Relaxed structures: Im-3m Nb(110) on P3121 Te(10-10)

14 cells of Nb(110) on 4 of Te(10-10), with [3-3-5] along [2-42-3]; the film is strained by +1.3% and −2.3% in the plane and +0.5% along its normal. The learned potential PET-MAD placed the film on the substrate, for up to three pairs of terminations. DFT then relaxed up to 6 Å on each side of the interface, with the rest of the substrate held and the rest of the film rigid, and the same atoms of each slab alone.

The interface (Nb70Te72), relaxed in r2SCAN+rVV10:
142
Lattice="8.9331 5.9503 0 -8.9331 5.9503 0 0 0 48" pbc="T T F"
Te -6.184 5.838 7.403
Te -1.718 5.838 7.403
Te 2.749 5.838 7.403
Te 7.215 5.838 7.403
Te 1.069 1.902 8.316
Te -3.398 7.852 8.316
Te 1.069 7.852 8.316
Te 5.535 7.852 8.316
Te -1.65 3.876 9.428
Te 2.817 3.876 9.428
Te -1.65 9.827 9.428
Te 2.817 9.826 9.428
Te -8.361 5.936 11.324
Te -3.894 5.936 11.324
Te 0.573 5.936 11.324
Te 5.039 5.936 11.324
Te -1.185 1.983 12.337
Te -5.651 7.934 12.337
Te -1.185 7.934 12.337
Te 3.282 7.934 12.337
Te -3.874 3.967 13.363
Te 0.592 3.967 13.363
Te 5.059 3.967 13.363
Te 0.592 9.917 13.363
Te -6.107 5.95 15.179
Te -1.641 5.95 15.179
Te 2.826 5.95 15.179
Te 7.292 5.95 15.179
Te 1.048 1.983 16.205
Te -3.418 7.934 16.205
Te 1.048 7.934 16.205
Te 5.515 7.934 16.205
Te -1.641 3.967 17.231
Te 2.826 3.967 17.231
Te -1.641 9.917 17.231
Te 2.826 9.917 17.231
Te -8.341 5.95 19.047
Te -3.874 5.95 19.047
Te 0.592 5.95 19.047
Te 5.059 5.95 19.047
Te -1.185 1.983 20.073
Te -5.651 7.934 20.073
Te -1.185 7.934 20.073
Te 3.282 7.934 20.073
Te -3.874 3.967 21.099
Te 0.592 3.967 21.099
Te 5.059 3.967 21.099
Te 0.592 9.917 21.099
Te -6.107 5.95 22.916
Te -1.641 5.95 22.916
Te 2.826 5.95 22.916
Te 7.292 5.95 22.916
Te 1.048 1.983 23.942
Te -3.418 7.934 23.942
Te 1.048 7.934 23.942
Te 5.515 7.934 23.942
Te -1.198 4.435 25.129
Te -5.676 4.461 25.159
Te 3.277 4.507 25.179
Te -1.217 10.468 25.195
Te -4.149 6.678 26.247
Te 0.31 6.677 26.243
Te 0.194 0.885 26.256
Te 4.752 6.793 26.279
Te 1.881 3.148 29.102
Te -4.058 3.911 29.115
Te -0.847 5.154 29.101
Te 7.443 6.382 29.148
Te -3.516 8.7 29.103
Te -6.871 5.719 29.182
Te -0.036 8.793 29.216
Te 3.868 6.221 29.328
Nb 3.81 3.671 31.24
Nb 0.635 4.196 31.333
Nb -2.456 4.554 31.321
Nb 5.809 5.758 31.326
Nb -0.577 6.802 31.309
Nb -3.76 7.06 31.32
Nb 4.596 8.247 31.35
Nb -1.858 9.269 31.3
Nb 0.129 11.34 31.269
Nb 2.005 1.536 31.375
Nb -1.167 2.047 31.357
Nb -5.547 4.856 31.402
Nb 1.493 8.842 31.454
Nb 2.442 6.227 31.591
Nb 0.389 1.809 33.715
Nb -2.783 2.205 33.697
Nb 2.307 3.872 33.697
Nb -0.898 4.354 33.712
Nb -4.05 4.733 33.726
Nb -7.269 5.197 33.709
Nb 7.428 5.623 33.665
Nb 4.219 5.991 33.707
Nb -2.178 6.892 33.675
Nb -5.339 7.266 33.712
Nb -0.254 9.042 33.694
Nb -3.466 9.402 33.656
Nb 0.974 6.478 33.781
Nb 2.971 8.563 33.756
Nb 1.983 1.563 36.008
Nb -1.208 1.988 36.008
Nb 3.897 3.688 36.008
Nb 0.706 4.113 36.008
Nb -2.484 4.538 36.008
Nb -5.674 4.963 36.008
Nb 5.811 5.813 36.008
Nb 2.621 6.238 36.008
Nb -0.57 6.663 36.008
Nb -3.76 7.088 36.008
Nb 4.535 8.363 36.008
Nb 1.345 8.788 36.008
Nb -1.846 9.213 36.008
Nb 0.068 11.338 36.008
Nb 0.391 1.777 38.361
Nb -2.799 2.202 38.361
Nb 2.305 3.902 38.361
Nb -0.885 4.327 38.361
Nb -4.075 4.752 38.361
Nb -7.266 5.177 38.361
Nb 7.41 5.603 38.361
Nb 4.22 6.027 38.361
Nb 1.029 6.452 38.361
Nb -2.161 6.878 38.361
Nb -5.352 7.303 38.361
Nb 2.943 8.578 38.361
Nb -0.247 9.003 38.361
Nb -3.437 9.428 38.361
Nb 1.993 1.562 40.599
Nb -1.197 1.988 40.599
Nb 3.907 3.688 40.599
Nb 0.717 4.113 40.599
Nb -2.474 4.538 40.599
Nb -5.664 4.963 40.599
Nb 5.822 5.813 40.599
Nb 2.631 6.238 40.599
Nb -0.559 6.663 40.599
Nb -3.75 7.088 40.599
Nb 4.545 8.363 40.599
Nb 1.355 8.788 40.599
Nb -1.835 9.213 40.599
Nb 0.079 11.338 40.599

The strained slab of Im-3m Nb(110) alone (Nb70), relaxed in r2SCAN+rVV10:
70
Lattice="8.9331 5.9503 0 -8.9331 5.9503 0 0 0 22.4" pbc="T T F"
Nb 1.972 1.596 6.612
Nb -1.217 2.021 6.613
Nb 3.885 3.716 6.612
Nb 0.694 4.14 6.609
Nb -2.497 4.566 6.611
Nb -5.688 4.99 6.611
Nb 5.8 5.843 6.617
Nb 2.611 6.268 6.614
Nb -0.583 6.694 6.614
Nb -3.773 7.121 6.614
Nb 4.523 8.397 6.612
Nb 1.331 8.82 6.609
Nb -1.857 9.243 6.612
Nb 0.057 11.366 6.615
Nb 2.301 3.93 8.85
Nb 1.026 6.48 8.848
Nb 2.939 8.606 8.849
Nb 0.387 1.806 8.851
Nb -2.803 2.231 8.851
Nb -0.889 4.355 8.851
Nb -4.08 4.78 8.85
Nb -7.27 5.205 8.85
Nb 7.406 5.63 8.852
Nb 4.216 6.055 8.851
Nb -2.166 6.905 8.851
Nb -5.356 7.331 8.851
Nb -0.251 9.03 8.851
Nb -3.441 9.455 8.851
Nb 1.99 1.589 11.2
Nb -1.2 2.014 11.2
Nb 3.905 3.714 11.2
Nb 0.714 4.139 11.2
Nb -2.476 4.564 11.2
Nb -5.667 4.989 11.2
Nb 5.819 5.839 11.2
Nb 2.628 6.264 11.2
Nb -0.562 6.689 11.2
Nb -3.752 7.114 11.2
Nb 4.543 8.389 11.2
Nb 1.352 8.814 11.2
Nb -1.838 9.239 11.2
Nb 0.076 11.364 11.2
Nb 0.399 1.803 13.552
Nb -2.792 2.229 13.552
Nb 2.313 3.929 13.552
Nb -0.877 4.354 13.552
Nb -4.068 4.779 13.552
Nb -7.258 5.204 13.552
Nb 7.418 5.629 13.552
Nb 4.227 6.054 13.552
Nb 1.037 6.479 13.552
Nb -2.153 6.904 13.552
Nb -5.344 7.329 13.552
Nb 2.951 8.604 13.552
Nb -0.239 9.029 13.552
Nb -3.43 9.454 13.552
Nb 2.001 1.589 15.791
Nb -1.189 2.014 15.791
Nb 3.915 3.714 15.791
Nb 0.725 4.139 15.791
Nb -2.466 4.564 15.791
Nb -5.656 4.989 15.791
Nb 5.829 5.839 15.791
Nb 2.639 6.264 15.791
Nb -0.551 6.689 15.791
Nb -3.742 7.114 15.791
Nb 4.553 8.389 15.791
Nb 1.363 8.814 15.791
Nb -1.828 9.239 15.791
Nb 0.087 11.364 15.791
